Relaxed structures: amorphous In35Sn35Ge30 oxide

A learned potential made each cell by melting and quenching, and DFT then relaxed it at 0 K.

A cell of the glass, with its volume free (Ge11In12O64Sn12), relaxed in r2SCAN+rVV10:
99
Lattice="10.7407 0 0 0 10.7407 0 0 0 10.7407" pbc="T T T"
In 6.232 6.768 0.187
O 10.532 8.696 0.245
In 3.917 3.857 0.324
O 0.426 3.659 0.4
In 9.303 4.783 0.512
O 6.878 0.103 0.718
Ge 0.497 7.223 1.096
O 3.051 9.763 1.138
Ge 7.637 1.642 1.188
O 4.757 5.494 1.196
O 1.062 1.008 1.352
In 10.438 10.237 1.491
O 1.739 5.955 1.707
Sn 2.983 0.985 1.836
O 9.747 6.579 1.824
O 5.33 8.157 1.781
O 9.147 1.118 1.932
O 7.287 5.814 1.87
O 6.59 2.697 2.139
O 2.92 3.104 2.056
In 3.229 7.651 2.1
Sn 1.121 4.111 2.229
Sn 6.366 9.728 2.447
O 9.814 4.126 2.532
O 1.108 8.304 2.538
O 4.751 0.435 2.733
O 8.146 8.854 2.727
Sn 5.736 5.245 3.025
Sn 8.374 6.935 3.279
O 7.162 0.554 3.49
O 10.498 10.277 3.597
O 3.988 6.277 3.749
O 2.479 0.962 3.932
Ge 6.295 2.205 3.932
Sn 9.094 0.87 4.049
O 3.53 8.747 3.97
O 10.439 2.351 4.089
O 5.306 3.683 4.116
O 1.513 4.408 4.148
O 6.396 6.904 4.088
Ge 9.284 3.863 4.244
O 8.176 5.223 4.34
Sn 0.468 8.668 4.46
O 7.979 2.604 4.585
Ge 4.93 7.738 4.653
O 5.805 9.378 4.728
Sn 4.036 10.65 4.661
O 9.73 7.399 4.814
In 1.575 2.469 5.063
O 5.46 1.284 5.315
In 2.726 5.666 5.393
O 1.63 7.53 5.624
O 8.62 0.104 5.838
O 10.138 4.301 5.839
O 2.981 3.698 6.172
O 4.597 6.955 6.208
O 0.405 9.812 6.292
O 3.416 10.125 6.443
In 6.657 10.541 6.427
O 0.247 1.839 6.594
In 10.241 6.331 6.648
O 1.541 5.401 7.348
Sn 1.986 9.011 7.253
Ge 10.159 3.321 7.408
Sn 9.88 0.303 7.473
O 6.94 4.139 7.526
O 8.455 7.011 7.632
O 5.874 9.026 7.62
O 8.865 2.139 7.846
Ge 2.516 3.723 7.89
O 3.374 2.123 8.027
Ge 4.932 7.566 7.955
O 3.115 7.49 8.068
O 0.433 7.75 8.114
O 9.507 4.776 8.242
O 6.188 1.048 8.254
Ge 7.652 5.572 8.285
O 8.428 9.878 8.291
O 0.904 3.229 8.523
O 5.935 6.293 8.638
Sn 7.185 2.716 8.841
O 2.241 9.913 9.021
Ge 4.422 1.458 9.235
Sn 1.721 6.396 9.151
O 10.558 0.391 9.34
O 3.034 4.741 9.334
In 9.378 8.217 9.273
In 6.598 9.802 9.519
O 4.776 8.151 9.834
O 4.647 10.595 9.88
O 5.43 2.801 9.956
O 7.692 5.282 10.06
In 0.928 1.856 10.162
Ge 3.337 9.234 10.202
O 0.046 6.244 10.286
O 7.612 8.221 10.387
O 3.133 1.827 10.596
O 8.23 2.605 10.569
O 2.334 7.627 10.72

A cell of the glass, with its volume free (Ge10In12O62Sn12), relaxed in r2SCAN+rVV10:
96
Lattice="10.8647 0 0 0 10.8647 0 0 0 10.8647" pbc="T T T"
In 10.006 4.109 0.467
Ge 6.83 5.714 0.45
In 3.582 0.757 0.558
O 3.849 4.374 0.889
O 1.074 8.355 0.974
O 1.157 3.523 1.149
O 6.147 1.658 1.309
In 3.261 8.002 1.293
Sn 0.062 10.307 1.572
O 1.974 0.129 1.726
In 7.055 10.493 1.693
O 8.621 3.479 1.787
O 9.53 8.616 1.873
O 10.662 1.36 1.972
O 6.569 5.886 2.129
O 0.507 6.008 2.209
O 3.75 1.935 2.281
Ge 0.049 7.652 2.487
Sn 1.67 2.047 2.627
Ge 3.855 4.86 2.556
O 3.756 6.568 2.685
O 8.71 10.805 2.901
O 5.565 0.001 3.112
Ge 5.426 1.84 3.121
O 6.945 8.676 3.125
O 3.526 9.022 3.194
In 9.185 2.049 3.339
In 7.32 4.447 3.343
O 0.637 9.246 3.315
O 5.13 3.948 3.44
O 2.619 4.076 3.633
O 7.068 2.326 3.744
O 0.344 2.877 3.915
In 0.364 4.907 3.95
Sn 8.763 9.033 3.884
O 9.949 7.381 4.137
Sn 5.292 9.078 4.181
O 9.178 4.34 4.278
O 1.872 0.926 4.432
Sn 2.222 9.872 4.511
O 4.658 1.792 4.803
O 9.69 1.03 5.248
Sn 3.947 3.597 5.294
O 6.833 4.986 5.446
O 1.097 6.059 5.445
O 5.845 7.746 5.524
O 4.109 10.041 5.535
O 9.096 9.385 5.812
In 0.606 2.023 5.875
O 4.111 5.445 5.931
O 1.295 9.067 6.031
Ge 5.708 6.135 6.142
Sn 10.842 7.605 6.131
O 6.862 10.744 6.163
In 8.742 4.45 6.279
O 2.336 3.278 6.359
Ge 8.612 0.287 6.46
Sn 5.095 0.67 6.493
O 10.626 3.73 6.844
O 9.294 6.513 6.801
O 8.246 2.078 7.066
O 4.665 2.489 7.223
In 1.4 4.96 7.27
O 1.411 1.172 7.588
O 6.036 6.096 7.878
O 0.967 6.907 7.907
O 9.293 10.768 8.119
O 4 0.145 8.211
O 8.216 4.4 8.341
O 4.473 8.318 8.35
Sn 3.053 2.156 8.451
O 7.503 8.147 8.623
Ge 8.492 2.699 8.693
In 8.865 6.364 8.816
O 2.519 4.079 8.906
Ge 5.886 7.489 8.926
Ge 3.497 9.554 9.097
O 1.771 9.349 9.201
In 0.274 0.827 9.254
O 9.931 8.035 9.542
Sn 8.637 9.559 9.603
O 7.317 1.808 9.653
O 9.973 2.614 9.661
Sn 0.98 7.551 9.82
O 4.527 2.06 10.045
O 2.082 1.427 10.094
O 0.347 5.497 10.199
O 6.268 4.255 10.524
O 2.725 6.73 10.507
Ge 6.087 2.557 10.639
O 5.805 6.997 10.606
O 10.111 10.54 10.629
O 7.066 9.883 10.678
Sn 2.189 4.742 10.757
O 8.52 5.816 10.812
O 3.998 9.616 10.847

A cell of the glass, with its volume free (Ge10In12O62Sn12), relaxed in r2SCAN+rVV10:
96
Lattice="10.8183 0 0 0 10.8183 0 0 0 10.8183" pbc="T T T"
O 1.78 5.24 0.003
O 3.603 0.75 0.127
O 4.662 6.223 0.124
In 2.713 7.133 0.416
O 9.524 3.579 0.57
Ge 4.377 9.971 0.568
O 1.057 0.503 0.728
Ge 5.194 4.641 0.817
O 0.719 8.324 0.767
O 3.839 3.48 0.89
O 8.271 6.408 0.851
O 6.258 1.867 1.025
O 7.823 10.102 1.201
O 3.134 9.023 1.349
Sn 9.583 5.255 1.621
In 10.288 1.785 1.66
In 2.128 4.423 1.903
Sn 1.353 9.833 1.986
O 5.281 10.512 1.969
In 4.231 1.699 2.127
Ge 7.005 0.531 2.159
O 6.031 4.679 2.31
O 1.149 2.732 2.427
O 3.156 6.269 2.435
O 8.404 1.701 2.631
O 0.432 5.728 2.559
O 10.404 10.622 2.729
O 2.707 0.453 3.227
In 7.116 3.249 3.245
O 8.833 4.529 3.389
O 3.558 3.317 3.478
O 6.066 1.337 3.564
O 1.574 8.884 3.723
O 7.713 10.159 3.821
Ge 3.691 6.853 4.02
O 9.627 8.097 4.03
Ge 9.473 9.796 3.982
In 0.556 7.057 4.222
O 4.382 8.444 4.253
In 1.815 2.224 4.388
O 10.683 2.672 4.728
O 4.744 5.687 4.813
Sn 3.062 9.901 4.762
Ge 4.342 3.993 4.941
O 7.535 6.29 4.939
Ge 8.876 5.232 5.043
O 5.992 3.394 5.139
O 2.338 6.591 5.142
Sn 6.481 10.809 5.257
O 4.558 0.249 5.512
O 9.986 10.625 5.51
O 10.398 5.807 5.7
O 1.949 0.746 5.943
Sn 9.525 1.81 5.962
O 3.179 3.202 5.996
O 8.599 3.752 6.033
O 7.57 1.396 6.167
O 2.254 9.121 6.423
O 6.678 9.289 6.631
In 6.915 7.113 6.659
Sn 6.874 3.352 7.004
Sn 0.711 10.4 7.064
In 3.72 1.447 7.17
In 2.701 7.256 7.285
O 6.227 5.193 7.375
O 1.358 5.748 7.59
O 4.738 7.516 7.583
O 10.324 1.329 7.72
Ge 10.424 5.86 7.742
O 8.708 6.227 7.702
O 10.747 8.697 7.654
O 5.449 2.354 7.917
O 4.173 10.627 8.321
O 10.65 4.123 8.372
O 3.573 5.096 8.426
Sn 5.577 9.315 8.43
O 7.96 2.852 8.694
O 2.689 2.29 8.802
O 6.724 7.495 8.891
Sn 5.263 5.909 8.979
Sn 1.897 4.239 9.066
O 1.304 10.592 9.059
O 2.365 7.909 9.32
O 6.947 10.801 9.329
Sn 9.798 2.639 9.407
O 10.53 6.657 9.452
Sn 0.484 8.589 9.59
In 6.265 2.086 9.793
In 8.507 7.046 9.77
O 9.253 9.064 9.89
Ge 1.953 1.132 10.07
O 6.067 4.272 10.127
O 0.845 2.603 10.256
O 5.137 8.878 10.335
Ge 8.316 10.433 10.385
O 9.285 1.071 10.568

A cell of the glass, with its volume free (Ge10In12O62Sn12), relaxed in r2SCAN+rVV10:
96
Lattice="10.8004 0 0 0 10.8004 0 0 0 10.8004" pbc="T T T"
In 2.165 9.52 0.006
In 8.581 9.78 0.166
In 0.538 3.282 0.278
Sn 0.786 6.566 0.486
O 2.222 2.125 0.574
O 5.319 3.505 0.732
In 8.079 4.756 0.706
O 4.056 9.822 0.806
Sn 4.939 5.586 0.881
O 2.551 7.61 0.905
O 9.516 0.512 1.029
O 6.535 0.315 1.25
O 8.19 8.094 1.177
O 9.699 5.901 1.254
O 5.278 7.453 1.254
O 1.411 4.9 1.469
O 7.891 2.761 1.712
O 1.332 10.402 1.707
Sn 5.986 2.074 1.927
O 10.735 2.566 2.227
O 6.669 5.294 2.183
O 0.297 7.675 2.15
Ge 9.213 1.66 2.285
Ge 9.28 7.468 2.35
Sn 3.863 8.166 2.419
In 1.946 1.495 2.563
O 4.191 1.512 2.669
O 3.713 5.857 2.762
Ge 0.667 9.306 2.945
Ge 2.187 5.009 3.048
O 9.663 9.094 3.283
O 5.071 9.126 3.603
O 5.807 3.082 3.69
O 2.344 3.376 3.654
Ge 6.778 4.566 3.753
O 8.791 6.559 3.786
O 2.211 8.818 3.788
O 8.658 1.129 3.874
O 8.375 3.935 4.09
O 1.051 5.793 4.143
O 0.491 10.754 4.158
Ge 4.408 1.886 4.451
Sn 10.036 5.067 4.453
O 2.762 1.055 4.652
O 5.641 0.789 5.012
In 9.36 10.204 5.009
O 6.182 5.462 5.101
O 10.574 3.245 5.153
Sn 5.56 9.661 5.423
Sn 1.864 10.228 5.55
In 8.632 2.421 5.676
O 7.69 9.078 5.697
In 1.782 2.993 5.766
O 3.997 3.084 5.755
In 7.526 6.946 6.069
O 5.476 7.792 6.139
O 9.303 5.733 6.186
O 0.307 9.18 6.408
O 3.517 9.504 6.386
O 6.764 2.877 6.495
O 8.818 0.543 6.673
O 1.205 1.094 6.723
Sn 5.39 4.363 6.731
O 3.84 5.664 6.987
O 1.224 4.6 7.067
Sn 3.867 7.689 7.287
O 5.957 10.431 7.363
O 9.315 3.336 7.68
O 6.717 5.607 7.654
Sn 10.274 5.109 7.855
Sn 7.809 9.93 7.88
In 5.907 1.608 7.975
O 7.573 7.902 8.093
O 2.078 7.43 8.17
Sn 0.271 8.539 8.33
Ge 1.364 1.174 8.474
O 4.977 3.381 8.452
O 9.968 6.893 8.509
O 2.381 2.568 8.645
In 2.539 5.229 8.573
Ge 6.449 6.824 8.929
O 1.708 10.294 8.914
O 4.835 7.508 9.032
O 9.475 9.74 8.963
O 7.748 1.242 9.092
Ge 9.12 2.286 9.086
O 10.736 1.637 9.44
O 4.847 0.936 9.785
O 0.705 5.066 9.758
O 6.759 9.592 9.896
In 3.83 2.8 10.186
O 9.283 3.549 10.324
O 0.448 8.329 10.34
O 3.524 4.981 10.366
O 6.643 5.791 10.356
Ge 5.489 10.426 10.79

A cell of the glass, with its volume free (Ge11In12O64Sn12), relaxed in r2SCAN+rVV10:
99
Lattice="10.6994 0 0 0 10.6994 0 0 0 10.6994" pbc="T T T"
Ge 10.191 3.715 0.07
O 1.258 3.857 0.277
O 8.896 7.524 0.291
In 3.687 10.445 0.387
Ge 1.93 5.433 0.566
O 0.441 6.39 0.551
O 10.059 2.046 0.681
O 4.035 8.157 0.701
O 5.84 5.709 0.814
O 3.902 1.918 0.866
O 10.511 9.537 0.923
O 8.07 0.29 1.056
O 8.879 4.325 1.124
In 0.773 0.737 1.649
In 7.977 6.111 1.638
In 8.568 9.122 1.734
In 8.108 2.319 1.802
O 5.346 10.61 1.864
O 2.957 5.387 2.014
Sn 4.662 6.922 2.114
O 6.573 7.962 2.15
O 2.661 10.479 2.255
O 1.599 8.051 2.434
O 6.201 2.786 2.635
Sn 4.49 1.579 2.741
O 0.301 4.776 2.895
O 1.839 2.092 2.978
O 9.152 7.41 3.05
O 4.133 8.439 3.512
Ge 2.458 9.146 3.5
Sn 5.943 9.526 3.467
O 7.936 10.096 3.53
O 10.567 0.094 3.596
Sn 2.137 4.048 3.551
In 0.51 6.798 3.592
O 8.905 2.376 3.727
O 7.814 5.154 3.693
O 5.155 5.969 3.73
O 3.991 3.257 3.861
Sn 5.893 4.217 3.997
Sn 9.657 4.06 4.334
O 5.209 0.548 4.399
O 2.157 5.705 4.626
Sn 1.17 1.289 4.781
O 2.453 10.408 4.772
Ge 9.158 10.502 4.805
Sn 8.264 7.075 4.893
O 6.527 8.203 4.92
O 0.752 3.273 5.021
O 1.533 8.053 5.09
O 9.973 5.915 5.219
O 9.35 8.8 5.53
O 6.193 3.47 5.765
O 8.001 0.593 5.958
O 10.366 0.675 6.01
Ge 2.678 6.746 5.986
In 6.124 1.445 6.098
O 2.507 1.656 6.313
O 4.18 5.807 6.337
O 7.12 6.071 6.265
Sn 5.483 7.288 6.436
O 9.27 3.758 6.546
O 3.707 8.275 6.464
In 3.169 10.313 6.786
In 0.213 8.321 6.903
O 5.18 10.638 7.128
Sn 9.175 1.788 7.285
O 1.444 6.644 7.299
In 7.183 4.35 7.513
Sn 10.661 5.116 7.497
O 1.703 4.18 7.612
O 9.535 6.775 7.631
O 6.598 8.472 7.608
O 1.324 9.924 7.615
O 7.289 2.293 7.82
Ge 2.07 2.512 7.823
O 0.425 1.845 8.28
Ge 5.732 9.73 8.604
O 3.397 1.941 8.744
O 5.323 4.229 8.862
O 4.905 7.071 8.933
In 8.198 7.748 8.936
O 9.024 0.617 8.985
O 9.797 4.218 9.133
O 7.321 5.834 9.13
O 10.145 8.812 9.1
O 4.008 9.394 9.16
Sn 0.345 10.685 9.196
O 5.724 0.567 9.621
Ge 5.666 5.698 9.739
O 7.198 9.476 9.726
Ge 3.406 7.687 9.789
In 5.031 2.523 9.943
O 1.771 8.352 9.919
O 3.079 5.906 10.048
Ge 7.524 0.641 10.12
O 1.713 0.465 10.489
O 7.166 2.375 10.56
Ge 0.15 8.05 10.682

A cell of the glass, with its volume free (Ge10In12O62Sn12), relaxed in r2SCAN+rVV10:
96
Lattice="10.7385 0 0 0 10.7385 0 0 0 10.7385" pbc="T T T"
O 6.28 6.557 0.069
O 7.157 1.65 0.372
O 9.015 7.122 0.442
Ge 5.832 0.475 0.535
O 9.9 0.727 0.516
O 3.908 9.552 0.593
O 3.907 5.13 0.731
O 0.634 5.421 0.744
Sn 2.431 6.296 0.712
O 4.302 1.369 0.942
Ge 6.309 5 0.892
Ge 10.143 9.785 0.866
Sn 7.352 8.072 1
Sn 2.5 0.317 1.136
O 7.968 4.428 1.163
O 1.966 2.22 1.519
In 8.76 2.324 1.526
In 4.055 3.316 1.729
O 0.926 9.631 1.728
In 9.577 5.562 1.779
O 8.823 9.24 1.979
O 5.97 10.628 2.347
O 2.818 7.386 2.372
In 4.48 8.81 2.444
O 5.616 5.081 2.525
O 6.311 7.83 2.643
O 10.014 3.635 2.696
O 5.772 2.679 3.035
O 3.019 10.384 3.022
O 9.35 1.079 3.064
Sn 1.075 2.976 3.13
O 2.723 4.099 3.285
In 1.58 8.429 3.62
Ge 5.899 1.075 3.689
O 9.741 5.924 3.809
Sn 8.929 10.146 3.947
O 7.857 3.658 4.146
Ge 6.295 4.481 4.075
O 1.256 1.362 4.254
O 10.449 8.685 4.359
O 4.825 8.692 4.5
O 7.008 6.099 4.594
Ge 2.738 0.495 4.67
O 7.206 0.557 4.747
O 4.47 1.015 4.743
Ge 9.445 4.275 4.674
Ge 6.3 7.691 4.74
O 0.472 3.878 4.92
O 7.823 8.614 4.895
In 3.156 5.086 5.101
O 5.03 4.269 5.252
O 2.648 7.066 5.273
O 2.202 9.626 5.288
In 9.333 7.238 5.441
O 9.62 10.724 5.73
O 9.254 2.782 6.176
O 9.179 5.309 6.218
Sn 3.806 8.426 6.344
O 2.591 1.207 6.368
In 0.876 2.462 6.477
O 5.63 7.433 6.478
Sn 8.152 1.106 6.587
O 2.426 4.007 6.758
In 0.514 9.717 6.78
In 4.514 1.407 6.979
O 4.914 10.073 7.042
O 6.446 2.082 7.107
O 10.162 7.969 7.267
O 0.284 0.811 7.678
O 2.321 8.857 7.675
Sn 8.94 4.104 7.802
O 7.954 10.371 7.886
O 4.046 5.826 8.082
O 0.119 3.458 8.262
Ge 3.275 4.309 8.277
O 4.33 2.911 8.494
O 7.086 4.577 8.458
In 5.946 6.404 8.479
Sn 6.292 9.616 8.557
O 8.441 2.292 8.69
O 7.517 7.802 8.69
O 4.789 8.317 8.985
O 9.885 5.585 9.076
Sn 9.461 7.569 9.118
Sn 6.423 2.635 9.171
O 5.542 0.679 9.404
In 10.34 1.445 9.43
Sn 2.977 9.075 9.54
O 2.12 4.566 9.616
Ge 0.375 4.434 9.86
O 10.117 9.24 9.922
O 1.976 0.058 9.966
O 1.851 7.584 10.142
O 10.273 3.164 10.724
O 5.626 3.696 10.694
O 6.672 9.623 10.713
